Relaxed point defects in RbYS2 (R-3m)

Each is one defect in a periodic cell, named by the atoms that it adds and removes. Nearby atoms may have rearranged, and its site needn't be the most stable one. Unless it was free, the lattice is the bulk crystal's, which may come from another functional.

One S vacancy (Rb12S23Y12, charge +2), loosely relaxed in r2SCAN:
47
Lattice="-8.1337 2.348 -7.6542 -2.0334 -8.218 -7.6542 -10.1671 1.174 7.6542" pbc="T T T"
Rb -10.165 -5.866 -15.296
Y -10.157 -3.272 -11.649
S -6.154 -5.906 -10.019
S -12.141 -2.368 -10.021
S -8.195 -2.371 -10.017
Rb -16.271 -4.673 -7.679
Rb -4.089 -4.712 -7.669
Rb -10.142 -1.153 -7.657
Rb -6.128 -1.181 -7.669
Rb -12.259 -4.655 -7.578
Rb -8.081 -4.665 -7.572
S -12.3 -0.054 -5.366
S -8.119 -7.049 -5.3
S -14.262 -3.534 -5.279
S -10.166 -3.504 -5.3
S -6.081 -3.507 -5.274
S -3.993 -7.082 -5.193
S -18.368 -3.559 -5.211
S -8.132 0.088 -5.194
Y -10.401 1.041 -4
Y -5.88 1.06 -3.995
Y -14.179 -5.876 -3.808
Y -10.14 -5.853 -3.83
Y -6.095 -5.872 -3.819
Y -16.286 -2.355 -3.805
Y -12.236 -2.39 -3.811
Y -8.136 -2.337 -3.819
Y -4.064 -2.343 -3.793
Y -14.292 1.168 -3.81
S -8.118 -4.684 -2.361
S -14.255 -1.184 -2.351
S -10.168 -1.119 -2.376
S -6.091 -1.109 -2.366
S -12.156 2.323 -2.377
S -12.191 -4.696 -2.345
S -2.026 -1.168 -2.349
S -16.265 2.36 -2.344
Rb -12.185 0.011 -0.055
Rb -10.151 -3.532 -0.025
Rb -6.131 -3.537 -0.026
Rb -4.037 0.014 -0.004
Rb -8.128 -0.066 0.076
S -12.197 -2.255 2.292
S -14.154 1.134 2.29
S -10.144 1.19 2.347
S -8.161 -2.361 2.374
Y -10.146 -1.12 3.847

One S vacancy (Rb12S23Y12, charge +1, atomic moments summing to 0.4 μB), loosely relaxed in r2SCAN:
47
Lattice="-8.1337 2.348 -7.6542 -2.0334 -8.218 -7.6542 -10.1671 1.174 7.6542" pbc="T T T"
Rb -10.167 -5.867 -15.299
Y -10.161 -3.417 -11.552
S -6.125 -5.885 -10.017
S -12.171 -2.355 -10.024
S -8.161 -2.358 -10.016
Rb -16.269 -4.68 -7.669
Rb -4.079 -4.705 -7.666
Rb -10.152 -1.159 -7.658
Rb -6.116 -1.176 -7.666
Rb -12.204 -4.689 -7.642
Rb -8.134 -4.694 -7.64
S -8.13 -7.046 -5.306
S -18.331 -3.538 -5.262
S -14.239 -3.528 -5.295
S -10.168 -3.513 -5.305
S -6.095 -3.516 -5.293
S -12.219 -0.008 -5.311
S -4.035 -7.058 -5.248
S -8.132 0.038 -5.249
Y -10.264 1.12 -3.901
Y -6.01 1.13 -3.898
Y -14.209 -5.873 -3.822
Y -10.151 -5.858 -3.831
Y -6.105 -5.872 -3.826
Y -16.277 -2.35 -3.823
Y -12.214 -2.37 -3.819
Y -8.139 -2.346 -3.826
Y -4.065 -2.344 -3.813
Y -14.262 1.177 -3.819
S -12.197 -4.698 -2.355
S -8.125 -4.687 -2.357
S -14.244 -1.177 -2.36
S -2.031 -1.169 -2.355
S -10.168 -1.144 -2.364
S -6.093 -1.142 -2.369
S -12.177 2.336 -2.365
S -16.27 2.355 -2.355
Rb -10.157 -3.528 -0.014
Rb -6.108 -3.524 -0.006
Rb -12.202 0.001 -0.015
Rb -8.132 -0.004 0.012
Rb -4.048 0.011 -0.003
S -12.196 -2.337 2.335
S -14.225 1.177 2.335
S -10.154 1.184 2.349
S -8.144 -2.345 2.359
Y -10.16 -1.148 3.833

One Y vacancy (Rb12S24Y11, charge -3), relaxed in r2SCAN:
47
Lattice="-8.1337 2.348 -7.6542 -2.0334 -8.218 -7.6542 -10.1671 1.174 7.6542" pbc="T T T"
Y -10.165 -3.523 -11.485
S -10.167 -5.876 -9.994
S -6.136 -5.867 -10.024
S -12.153 -2.351 -10.008
S -8.146 -2.386 -10.024
Rb -16.313 -4.682 -7.746
Rb -10.13 -1.093 -7.667
Rb -12.151 -4.718 -7.569
Rb -8.199 -4.739 -7.565
Rb -4.157 -4.689 -7.648
Rb -6.135 -1.264 -7.648
Rb -14.122 -1.114 -7.629
S -7.94 -7.141 -5.385
S -10.15 -3.316 -5.385
S -4.027 -7.055 -5.289
S -18.299 -3.526 -5.325
S -14.253 -3.518 -5.347
S -6.101 -3.526 -5.288
S -12.183 0.009 -5.257
S -8.117 0.033 -5.291
Y -14.144 -5.868 -3.858
Y -6.189 -5.883 -3.804
Y -16.268 -2.353 -3.836
Y -12.152 -2.426 -3.832
Y -8.187 -2.426 -3.804
Y -4.065 -2.352 -3.831
Y -14.275 1.247 -3.83
Y -10.167 1.167 -3.826
Y -6.096 1.169 -3.831
S -14.251 -1.191 -2.409
S -2.031 -1.18 -2.373
S -6.076 -1.14 -2.354
S -12.392 -4.605 -2.28
S -10.16 -1.156 -2.309
S -16.281 2.131 -2.279
S -12.176 2.336 -2.313
S -7.935 -4.586 -2.243
Rb -12.132 -7.009 -0.1
Rb -10.172 -3.578 -0.093
Rb -12.31 -0.069 -0.034
Rb -3.972 -0.015 -0.015
Rb -8.124 0.046 0.084
S -10.362 1.056 2.235
S -12.223 -2.391 2.345
S -8.136 -2.374 2.306
S -14.279 1.168 2.343
Y -10.113 -1.105 3.796

One Y vacancy (Rb12S24Y11, charge -2, atomic moments summing to 0.6 μB), relaxed in r2SCAN:
47
Lattice="-8.1337 2.348 -7.6542 -2.0334 -8.218 -7.6542 -10.1671 1.174 7.6542" pbc="T T T"
Y -10.161 -3.529 -11.485
S -10.161 -5.871 -9.99
S -6.129 -5.87 -10.019
S -12.158 -2.352 -10.008
S -8.143 -2.384 -10.018
Rb -16.307 -4.688 -7.732
Rb -10.13 -1.101 -7.678
Rb -12.159 -4.714 -7.584
Rb -8.189 -4.732 -7.575
Rb -4.148 -4.693 -7.636
Rb -6.133 -1.256 -7.638
Rb -14.14 -1.125 -7.635
S -7.956 -7.139 -5.362
S -10.155 -3.328 -5.367
S -4.033 -7.052 -5.295
S -18.304 -3.53 -5.328
S -14.251 -3.511 -5.343
S -6.105 -3.531 -5.281
S -12.177 0.013 -5.273
S -8.12 0.03 -5.296
Y -14.181 -5.861 -3.86
Y -6.15 -5.888 -3.802
Y -16.278 -2.36 -3.844
Y -12.17 -2.395 -3.836
Y -8.174 -2.388 -3.81
Y -4.064 -2.352 -3.831
Y -14.26 1.213 -3.824
Y -10.156 1.176 -3.818
Y -6.1 1.174 -3.831
S -14.256 -1.198 -2.392
S -2.025 -1.174 -2.38
S -6.08 -1.145 -2.355
S -12.376 -4.61 -2.3
S -7.964 -4.601 -2.279
S -10.169 -1.154 -2.32
S -16.277 2.143 -2.296
S -12.179 2.33 -2.317
Rb -12.142 -7.016 -0.088
Rb -10.173 -3.566 -0.077
Rb -12.292 -0.058 -0.028
Rb -3.981 -0.012 -0.026
Rb -8.126 0.036 0.069
S -12.219 -2.386 2.345
S -8.127 -2.376 2.314
S -10.335 1.071 2.27
S -14.273 1.169 2.345
Y -10.125 -1.143 3.801

One interstitial S atom (Rb12S25Y12, charge -2), relaxed in r2SCAN:
49
Lattice="-8.1337 2.348 -7.6542 -2.0334 -8.218 -7.6542 -10.1671 1.174 7.6542" pbc="T T T"
Y -10.179 -3.591 -11.358
S -6.101 -5.872 -9.979
S -12.197 -2.315 -9.979
S -8.136 -2.348 -9.979
S -10.284 -5.94 -9.879
Rb -4.097 -4.753 -7.671
Rb -6.167 -1.172 -7.67
Rb -20.282 -4.666 -7.588
Rb -16.286 -4.673 -7.623
Rb -8.165 -4.715 -7.616
Rb -12.232 -4.644 -7.621
Rb -10.167 -1.185 -7.632
Rb -14.188 -1.148 -7.637
S -4.086 -7.109 -5.261
S -8.054 -7.024 -5.265
S -14.249 -3.533 -5.301
S -10.11 -3.465 -5.266
S -6.079 -3.51 -5.328
S -12.231 -0.017 -5.274
S -8.2 0.016 -5.261
S -18.325 -3.536 -5.221
Y -3.933 -2.271 -3.97
Y -14.216 -5.984 -3.92
Y -6.046 -5.827 -3.818
Y -16.324 -2.38 -3.813
Y -12.199 -2.399 -3.846
Y -8.07 -2.323 -3.819
Y -14.278 1.2 -3.846
Y -10.189 1.161 -3.818
Y -10.062 -5.809 -3.705
Y -6.164 1.196 -3.706
S -14.29 -1.207 -2.419
S -10.138 -1.228 -2.374
S -12.233 2.4 -2.375
S -12.192 -4.685 -2.33
S -8.016 -4.628 -2.287
S -6.07 -1.189 -2.326
S -16.253 2.35 -2.33
S -1.999 -1.155 -2.126
Rb -12.248 -0.026 -0.464
Rb -10.157 -3.548 0.032
Rb -8.104 -0.056 0.034
Rb -4.075 0.006 0.021
S -12.249 -2.816 2.325
S -14.662 1.368 2.321
S -9.704 1.439 2.334
S -8.15 -2.356 2.353
S -12.148 0.031 2.373
Y -10.255 -1.1 3.734

One interstitial S atom (Rb12S25Y12, charge -1, atomic moments summing to 0.7 μB), relaxed in r2SCAN:
49
Lattice="-8.1337 2.348 -7.6542 -2.0334 -8.218 -7.6542 -10.1671 1.174 7.6542" pbc="T T T"
Rb -10.151 -5.862 -15.256
Y -10.192 -3.576 -11.402
S -6.119 -5.877 -9.994
S -8.15 -2.357 -9.996
S -12.196 -2.319 -9.985
S -10.256 -5.921 -9.923
Rb -4.12 -4.742 -7.658
Rb -6.168 -1.199 -7.66
Rb -16.271 -4.721 -7.607
Rb -12.243 -4.668 -7.645
Rb -8.167 -4.715 -7.616
Rb -14.195 -1.152 -7.63
Rb -10.172 -1.2 -7.627
S -4.09 -7.086 -5.269
S -14.249 -3.553 -5.298
S -18.346 -3.549 -5.271
S -6.078 -3.511 -5.296
S -12.226 -0.015 -5.289
S -8.183 0 -5.269
S -8.09 -7.018 -5.249
S -10.122 -3.498 -5.25
Y -12.204 -2.387 -3.858
Y -3.944 -2.276 -3.914
Y -14.271 1.189 -3.857
Y -14.218 -5.912 -3.833
Y -6.06 -5.835 -3.809
Y -16.345 -2.39 -3.847
Y -8.081 -2.332 -3.811
Y -10.192 1.16 -3.824
Y -6.161 1.178 -3.747
Y -10.04 -5.797 -3.648
S -14.338 -1.234 -2.466
S -10.156 -1.214 -2.376
S -12.23 2.374 -2.373
S -12.201 -4.67 -2.308
S -8.029 -4.637 -2.256
S -6.072 -1.187 -2.331
S -16.247 2.334 -2.308
S -2.028 -1.17 -2.172
Rb -12.38 -0.112 -0.494
Rb -10.187 -3.516 0.046
Rb -8.124 -0.053 0.005
Rb -4.092 0.009 0.029
S -11.791 0.251 2.274
S -12.29 -2.651 2.358
S -8.169 -2.345 2.354
S -14.547 1.246 2.357
S -9.69 1.44 2.356
Y -10.201 -1.133 3.812

One interstitial Rb atom (Rb13S24Y12, charge +1), relaxed in r2SCAN:
49
Lattice="-8.1337 2.348 -7.6542 -2.0334 -8.218 -7.6542 -10.1671 1.174 7.6542" pbc="T T T"
Y -10.176 -3.527 -11.461
S -10.228 -5.902 -10.062
S -6.096 -5.895 -10.042
S -12.179 -2.36 -9.99
S -8.153 -2.331 -10.034
Rb -6.137 -3.549 -8.138
Rb -12.29 -4.687 -7.662
Rb -16.22 -4.635 -7.673
Rb -10.172 -1.168 -7.646
Rb -8.719 -5.029 -7.543
S -8.108 -7.071 -5.279
S -4.085 -7.066 -5.263
S -18.332 -3.54 -5.341
S -14.231 -3.514 -5.31
S -10.178 -3.483 -5.279
S -12.219 -0.009 -5.304
S -8.163 -0.003 -5.266
S -6.082 -3.509 -5.16
Y -16.285 -2.354 -3.964
Y -14.201 -5.873 -3.836
Y -10.141 -5.852 -3.834
Y -6.099 -5.883 -3.787
Y -12.197 -2.34 -3.828
Y -8.146 -2.337 -3.787
Y -4.039 -2.331 -3.772
Y -10.215 1.146 -3.822
Y -14.226 1.174 -3.828
Y -6.114 1.169 -3.807
S -12.15 -4.714 -2.398
S -14.233 -1.174 -2.37
S -16.259 2.403 -2.4
S -8.126 -4.689 -2.341
S -10.195 -1.181 -2.333
S -1.999 -1.153 -2.336
S -6.1 -1.149 -2.336
S -12.22 2.328 -2.335
Rb -10.09 -3.51 -0.017
Rb -6.06 -3.498 -0.016
Rb -8.171 -0.079 -0.01
Rb -12.206 -0.001 0.018
Rb -4.065 -0.003 0.008
Rb -0.037 -0.021 -0.008
Rb -13.686 -3.799 0.121
Rb -16.237 0.609 0.117
S -8.126 -2.344 2.342
S -10.139 1.188 2.332
S -12.176 -2.323 2.398
S -14.203 1.187 2.398
Y -10.155 -1.146 3.82

One interstitial Y atom (Rb12S24Y13, charge +3), relaxed in r2SCAN:
49
Lattice="-8.1337 2.348 -7.6542 -2.0334 -8.218 -7.6542 -10.1671 1.174 7.6542" pbc="T T T"
Y -10.208 -3.599 -11.492
S -6.149 -5.98 -10.106
S -8.252 -2.338 -10.105
S -10.199 -5.889 -10.012
S -12.205 -2.366 -10.019
Rb -4.126 -5.354 -7.854
Rb -6.698 -0.896 -7.855
Rb -8.145 -4.704 -7.703
Rb -16.244 -4.641 -7.674
Rb -20.283 -4.667 -7.63
Rb -12.175 -4.593 -7.617
Rb -14.287 -1.206 -7.592
Rb -10.288 -1.17 -7.595
S -5.955 -3.438 -5.455
S -4.079 -7.106 -5.281
S -8.096 -7.049 -5.298
S -18.312 -3.529 -5.298
S -10.153 -3.488 -5.298
S -8.193 0.019 -5.282
S -14.239 -3.478 -5.198
S -12.285 -0.05 -5.185
Y -14.157 -5.849 -3.856
Y -6.088 -5.905 -3.841
Y -10.093 -5.828 -3.848
Y -16.35 -2.397 -3.791
Y -12.148 -2.378 -3.768
Y -8.158 -2.321 -3.842
Y -14.233 1.233 -3.768
Y -10.205 1.15 -3.829
Y -6.189 1.175 -3.838
Y -4.032 -2.329 -3.5
S -12.147 -4.732 -2.382
S -8.056 -4.651 -2.422
S -10.103 -1.209 -2.364
S -6.117 -1.171 -2.365
S -16.272 2.411 -2.383
S -12.196 2.42 -2.364
S -1.972 -1.139 -2.325
S -14.246 -1.182 -1.883
Rb -11.616 0.336 -0.168
Rb -10.107 -3.531 -0.019
Rb -8.03 -0.031 0.037
Rb -4.122 -0.108 0.059
Y -14.22 -1.166 0.834
S -12.318 -2.27 2.202
S -14.225 1.032 2.203
S -10.099 1.211 2.377
S -8.097 -2.376 2.456
Y -10.11 -1.121 3.799

One interstitial Y atom (Rb12S24Y13, charge +2, atomic moments summing to 0.7 μB), loosely relaxed in r2SCAN:
49
Lattice="-8.1337 2.348 -7.6542 -2.0334 -8.218 -7.6542 -10.1671 1.174 7.6542" pbc="T T T"
Y -10.217 -3.583 -11.493
S -6.146 -5.967 -10.09
S -8.241 -2.348 -10.092
S -10.189 -5.89 -10.006
S -12.204 -2.396 -10.004
Rb -4.121 -5.325 -7.838
Rb -6.68 -0.9 -7.843
Rb -8.154 -4.711 -7.693
Rb -16.25 -4.618 -7.67
Rb -20.275 -4.662 -7.635
Rb -12.175 -4.607 -7.62
Rb -14.253 -1.186 -7.624
Rb -10.299 -1.162 -7.621
S -6.037 -3.472 -5.446
S -8.097 -7.058 -5.291
S -4.079 -7.106 -5.3
S -18.304 -3.524 -5.281
S -10.161 -3.487 -5.289
S -8.194 0.028 -5.292
S -14.236 -3.483 -5.214
S -12.275 -0.043 -5.179
Y -14.17 -5.864 -3.85
Y -10.111 -5.84 -3.853
Y -8.119 -2.324 -3.855
Y -6.074 -5.885 -3.849
Y -16.319 -2.384 -3.773
Y -12.166 -2.378 -3.757
Y -14.25 1.216 -3.76
Y -10.193 1.165 -3.827
Y -6.175 1.161 -3.832
Y -4.041 -2.366 -3.595
S -12.151 -4.733 -2.377
S -8.075 -4.665 -2.423
S -10.103 -1.203 -2.374
S -6.131 -1.155 -2.355
S -16.267 2.411 -2.376
S -12.204 2.414 -2.367
S -1.963 -1.134 -2.32
S -14.239 -1.193 -1.913
Rb -11.639 0.317 -0.167
Rb -10.109 -3.531 -0.014
Rb -4.12 -0.127 0.022
Rb -8.037 -0.035 0.032
Y -14.231 -1.14 0.922
S -12.24 -2.287 2.241
S -14.215 1.122 2.204
S -8.092 -2.385 2.444
S -10.114 1.205 2.364
Y -10.14 -1.133 3.792

S in place of one Rb atom (Rb11S25Y12, charge +1, atomic moments summing to 1.3 μB), loosely relaxed in r2SCAN:
48
Lattice="-8.1337 2.348 -7.6542 -2.0334 -8.218 -7.6542 -10.1671 1.174 7.6542" pbc="T T T"
Y -10.161 -3.537 -11.451
S -10.159 -5.871 -9.958
S -6.045 -5.895 -9.987
S -12.195 -2.314 -9.983
S -8.124 -2.294 -9.992
Rb -8.134 -4.7 -7.655
Rb -3.991 -4.806 -7.621
Rb -16.412 -4.706 -7.613
Rb -12.203 -4.683 -7.648
Rb -10.112 -1.14 -7.571
Rb -6.152 -1.062 -7.624
S -8.123 -7.068 -5.274
S -6.16 -3.559 -5.319
S -14.241 -3.464 -5.319
S -10.18 -3.512 -5.275
S -12.187 0.006 -5.271
S -4.066 -7.052 -5.216
S -18.306 -3.527 -5.22
S -8.13 -0.004 -5.217
Y -14.239 -5.721 -3.937
Y -4.251 -2.466 -3.917
Y -10.14 -5.861 -3.85
Y -6.108 -5.912 -3.776
Y -16.29 -2.368 -3.777
Y -12.193 -2.296 -3.81
Y -8.175 -2.341 -3.776
Y -14.186 1.146 -3.809
Y -10.137 1.183 -3.784
Y -6.103 1.182 -3.798
S -12.198 -4.718 -2.385
S -1.918 -1.107 -2.35
S -16.282 2.354 -2.381
S -8.148 -4.71 -2.333
S -14.236 -1.181 -2.329
S -10.184 -1.197 -2.299
S -6.061 -1.196 -2.335
S -12.224 2.337 -2.305
S -0.669 -0.387 -0.976
Rb -10.241 -3.652 0.039
Rb -6.089 -3.52 -0.013
Rb -12.215 -0.013 0.03
Rb -8.119 -0.017 0.008
Rb -4.008 0.024 0.081
S -8.087 -2.393 2.335
S -12.214 -2.305 2.433
S -14.2 1.127 2.435
S -10.177 1.168 2.387
Y -10.035 -1.255 3.716

S in place of one Rb atom (Rb11S25Y12, charge +3), loosely relaxed in r2SCAN:
48
Lattice="-8.1337 2.348 -7.6542 -2.0334 -8.218 -7.6542 -10.1671 1.174 7.6542" pbc="T T T"
Y -10.204 -3.538 -11.468
S -12.283 -2.288 -10.05
S -10.193 -5.899 -10.041
S -6.039 -5.886 -10.018
S -8.14 -2.343 -10.036
Rb -8.191 -4.777 -7.708
Rb -12.249 -4.707 -7.711
Rb -10.221 -1.227 -7.704
Rb -16.407 -4.694 -7.591
S -8.552 1.817 -7.118
S -8.155 0.365 -5.629
S -6.266 -3.599 -5.39
S -10.196 -3.498 -5.369
S -14.261 -3.436 -5.398
S -12.183 0.021 -5.356
S -8.251 -7.113 -5.242
S -4.142 -7.01 -5.23
S -18.304 -3.488 -5.229
Y -14.226 -5.63 -3.994
Y -4.363 -2.486 -4.027
Y -10.274 -5.787 -3.923
Y -12.209 -2.315 -3.86
Y -14.141 1.067 -3.927
Y -6.203 -5.935 -3.808
Y -8.232 -2.52 -3.77
Y -16.283 -2.347 -3.812
Y -10.247 1.257 -3.781
Y -6.024 1.269 -3.81
S -12.251 -4.655 -2.461
S -6.194 -1.171 -2.508
S -10.148 -1.15 -2.451
S -8.238 -4.736 -2.355
S -14.23 -1.158 -2.383
S -12.309 2.321 -2.338
S -16.496 2.478 -2.221
Rb -6.157 -3.478 -0.078
Rb -10.326 -3.664 -0.014
Rb -14.162 -3.624 -0.023
Rb -16.241 -0.034 -0.045
Rb -12.21 -0.034 -0.008
Rb -8.178 -0.016 -0.045
Rb -4.011 0.016 0.009
S -8.12 -2.371 2.313
S -12.272 -2.297 2.427
S -10.265 1.092 2.439
S -14.183 1.132 2.453
Y -10.108 -1.365 3.634
S -10.304 0.03 6.271

S in place of one Rb atom (Rb11S25Y12, charge -1), loosely relaxed in r2SCAN:
48
Lattice="-8.1337 2.348 -7.6542 -2.0334 -8.218 -7.6542 -10.1671 1.174 7.6542" pbc="T T T"
Y -10.151 -3.524 -11.46
S -10.152 -5.871 -9.951
S -6.065 -5.839 -9.998
S -8.143 -2.359 -9.961
S -12.218 -2.328 -9.982
Rb -6.22 -0.992 -7.651
Rb -16.377 -4.682 -7.615
Rb -12.192 -4.681 -7.634
Rb -8.112 -4.714 -7.648
Rb -10.189 -1.243 -7.573
S -8.085 -7.043 -5.323
S -6.146 -3.555 -5.326
S -10.145 -3.517 -5.27
S -14.243 -3.434 -5.338
S -12.151 0.004 -5.293
S -4.054 -7.034 -5.202
S -18.295 -3.527 -5.224
S -8.129 -0.01 -5.199
Y -14.207 -5.71 -3.895
Y -4.183 -2.452 -3.912
Y -10.132 -5.867 -3.802
Y -6.101 -5.914 -3.789
Y -16.298 -2.303 -3.791
Y -12.183 -2.31 -3.797
Y -8.145 -2.33 -3.779
Y -14.195 1.161 -3.843
Y -10.136 1.187 -3.794
Y -6.096 1.175 -3.797
S -2.311 -1.016 -2.527
S -12.189 -4.648 -2.419
S -16.047 2.384 -2.408
S -8.115 -4.688 -2.316
S -14.23 -1.169 -2.318
S -10.168 -1.181 -2.293
S -6.086 -1.187 -2.326
S -12.181 2.34 -2.3
S -0.719 -1.079 -1.209
Rb -14.139 -3.642 0.015
Rb -10.246 -3.644 0.05
Rb -6.119 -3.458 0.023
Rb -8.124 -0.018 0.049
Rb -3.855 0.01 0.049
Rb -12.205 -0.017 0.054
S -12.188 -2.342 2.418
S -8.174 -2.315 2.417
S -14.224 1.16 2.395
S -10.151 1.191 2.405
Y -10.163 -1.074 4.054

S in place of one Rb atom (Rb11S25Y12, charge -3), relaxed in r2SCAN:
48
Lattice="-8.1337 2.348 -7.6542 -2.0334 -8.218 -7.6542 -10.1671 1.174 7.6542" pbc="T T T"
Y -10.169 -3.484 -11.441
S -10.171 -5.873 -10.076
S -6.041 -5.857 -10.014
S -8.09 -2.309 -10.014
S -12.188 -2.258 -9.906
Rb -12.203 -4.695 -7.719
Rb -8.089 -4.673 -7.665
Rb -10.067 -1.108 -7.66
Rb -6.25 -0.947 -7.67
Rb -16.488 -4.744 -7.644
Rb -14.254 -1.194 -7.632
S -9.164 1.736 -6.952
S -8.129 -7.016 -5.327
S -14.247 -3.535 -5.347
S -10.136 -3.542 -5.317
S -6.124 -3.536 -5.276
S -12.261 -0.041 -5.343
S -18.275 -3.518 -5.196
S -4.157 -6.649 -5.091
S -7.842 -0.284 -5.067
Y -9.941 1.304 -4.494
Y -14.217 -5.898 -3.863
Y -10.181 -5.887 -3.853
Y -4.065 -2.351 -3.846
Y -16.253 -2.343 -3.843
Y -12.163 -2.332 -3.842
Y -6.069 1.144 -3.778
Y -14.196 1.193 -3.847
Y -6.144 -5.834 -3.708
Y -8.121 -2.415 -3.696
S -12.199 -4.7 -2.47
S -2.042 -1.185 -2.541
S -16.262 2.342 -2.469
S -10.184 -1.214 -2.368
S -12.218 2.34 -2.388
S -14.238 -1.176 -2.344
S -8.212 -4.751 -2.234
S -6.004 -1.22 -2.242
Rb -12.196 0.002 -0.071
Rb -8.132 -0.012 -0.065
Rb -14.117 -3.731 -0.025
Rb -10.319 -3.71 0.014
Rb -3.94 0.053 -0.009
S -8.146 -2.361 2.305
S -12.188 -2.347 2.314
S -14.229 1.177 2.316
S -10.148 1.181 2.266
Y -10.177 -1.152 3.791

S in place of one Rb atom (Rb11S25Y12, charge +2, atomic moments summing to 0.7 μB), relaxed in r2SCAN:
48
Lattice="-8.1337 2.348 -7.6542 -2.0334 -8.218 -7.6542 -10.1671 1.174 7.6542" pbc="T T T"
Y -10.188 -3.494 -11.474
S -10.183 -5.899 -10.075
S -12.283 -2.297 -10.054
S -6.054 -5.869 -10.018
S -8.131 -2.356 -9.999
Rb -8.179 -4.761 -7.707
Rb -12.235 -4.739 -7.685
Rb -16.441 -4.738 -7.639
Rb -10.288 -1.441 -7.635
S -8.344 1.882 -7.273
S -8.215 0.426 -5.773
S -6.246 -3.562 -5.393
S -14.251 -3.469 -5.374
S -12.178 0.01 -5.352
S -8.159 -7.061 -5.341
S -4.11 -6.985 -5.268
S -10.168 -3.59 -5.308
S -18.319 -3.488 -5.257
Y -4.34 -2.466 -4.009
Y -14.195 -5.653 -3.927
Y -12.184 -2.321 -3.862
Y -14.221 1.152 -3.882
Y -10.217 -5.944 -3.83
Y -6.173 -5.931 -3.839
Y -16.273 -2.327 -3.822
Y -10.272 1.269 -3.819
Y -6.015 1.276 -3.827
Y -8.231 -2.579 -3.746
S -6.21 -1.16 -2.515
S -10.119 -1.132 -2.47
S -12.209 -4.661 -2.429
S -14.21 -1.186 -2.393
S -16.2 2.301 -2.43
S -8.183 -4.759 -2.319
S -12.247 2.343 -2.348
S -1.155 -1.06 -1.258
Rb -16.236 0.039 -0.097
Rb -14.149 -3.601 -0.024
Rb -10.306 -3.611 0.009
Rb -6.136 -3.479 -0.047
Rb -12.206 -0.031 0.001
Rb -8.174 -0.006 -0.038
Rb -4.056 0.008 0.008
S -8.139 -2.381 2.3
S -10.258 1.106 2.446
S -12.226 -2.235 2.498
S -14.17 1.144 2.456
Y -9.996 -1.268 3.803

S in place of one Rb atom (Rb11S25Y12, charge -2, atomic moments summing to 0.7 μB), loosely relaxed in r2SCAN:
48
Lattice="-8.1337 2.348 -7.6542 -2.0334 -8.218 -7.6542 -10.1671 1.174 7.6542" pbc="T T T"
Y -10.168 -3.505 -11.491
S -10.171 -5.874 -10.067
S -6.067 -5.876 -10.021
S -12.182 -2.292 -9.954
S -8.12 -2.324 -10.023
Rb -16.457 -4.739 -7.658
Rb -12.203 -4.688 -7.709
Rb -8.106 -4.686 -7.669
Rb -14.246 -1.183 -7.651
Rb -10.073 -1.054 -7.67
S -9.003 1.76 -6.583
S -8.129 -7.03 -5.333
S -14.248 -3.53 -5.345
S -10.151 -3.534 -5.326
S -6.119 -3.532 -5.282
S -12.246 -0.03 -5.343
S -4.195 -6.725 -5.184
S -18.263 -3.503 -5.232
S -7.915 -0.277 -5.183
Y -10.026 1.253 -4.194
Y -14.222 -5.886 -3.862
Y -10.186 -5.888 -3.854
Y -12.179 -2.34 -3.857
Y -14.213 1.187 -3.86
Y -16.26 -2.346 -3.846
Y -4.067 -2.348 -3.849
Y -6.081 1.165 -3.831
Y -6.154 -5.835 -3.747
Y -8.13 -2.42 -3.741
S -12.208 -4.697 -2.451
S -2.036 -1.18 -2.49
S -16.268 2.336 -2.454
S -14.235 -1.175 -2.364
S -10.175 -1.159 -2.406
S -12.189 2.33 -2.407
S -8.207 -4.739 -2.266
S -6.04 -1.186 -2.296
Rb -12.188 0.007 -0.065
Rb -8.124 -0.011 -0.054
Rb -10.298 -3.666 -0.001
Rb -14.165 -3.621 -0.04
Rb -3.867 0.005 -0.01
Rb -16.327 0.119 -0.044
S -8.144 -2.361 2.309
S -12.201 -2.347 2.316
S -14.233 1.173 2.316
S -10.155 1.177 2.285
Y -10.172 -1.162 3.793

S in place of one Y atom (Rb12S25Y11, charge +1), loosely relaxed in r2SCAN:
48
Lattice="-8.1337 2.348 -7.6542 -2.0334 -8.218 -7.6542 -10.1671 1.174 7.6542" pbc="T T T"
Y -10.177 -3.53 -11.514
S -10.185 -5.878 -10.051
S -6.131 -5.878 -10.009
S -12.199 -2.343 -10.018
S -8.139 -2.343 -10.009
Rb -16.291 -4.685 -7.675
Rb -12.214 -4.709 -7.686
Rb -8.139 -4.683 -7.696
Rb -4.075 -4.682 -7.652
Rb -10.191 -1.234 -7.642
S -4.133 -7.035 -5.313
S -18.319 -3.534 -5.308
S -14.24 -3.538 -5.301
S -6.105 -3.529 -5.311
S -8.16 -0.053 -5.318
S -12.248 -0.023 -5.314
S -8.469 -6.874 -5.158
S -10.16 -3.825 -5.191
S -10.103 -6.005 -4.006
Y -4.053 -2.334 -3.852
Y -10.196 1.153 -3.863
Y -6.111 1.156 -3.859
Y -14.225 -5.823 -3.754
Y -6.088 -5.818 -3.772
Y -16.287 -2.365 -3.846
Y -12.215 -2.441 -3.781
Y -8.129 -2.399 -3.812
Y -14.255 1.109 -3.8
S -8.184 -4.756 -2.418
S -14.255 -1.169 -2.351
S -10.179 -1.194 -2.39
S -6.103 -1.192 -2.375
S -2.022 -1.187 -2.363
S -12.231 2.342 -2.395
S -12.248 -4.696 -2.331
Rb -8.151 -0.029 -0.068
Rb -12.203 -7.036 -0.023
Rb -10.174 -3.571 -0.047
Rb -6.142 -3.556 -0.016
Rb -16.26 0.043 0.001
Rb -12.158 0.016 -0.025
Rb -4.09 -0.013 -0.033
S -12.168 -2.311 2.337
S -8.137 -2.349 2.347
S -14.178 1.182 2.346
S -9.867 1.315 2.501
Y -10.155 -1.209 3.848
S -8.128 0.144 5.179
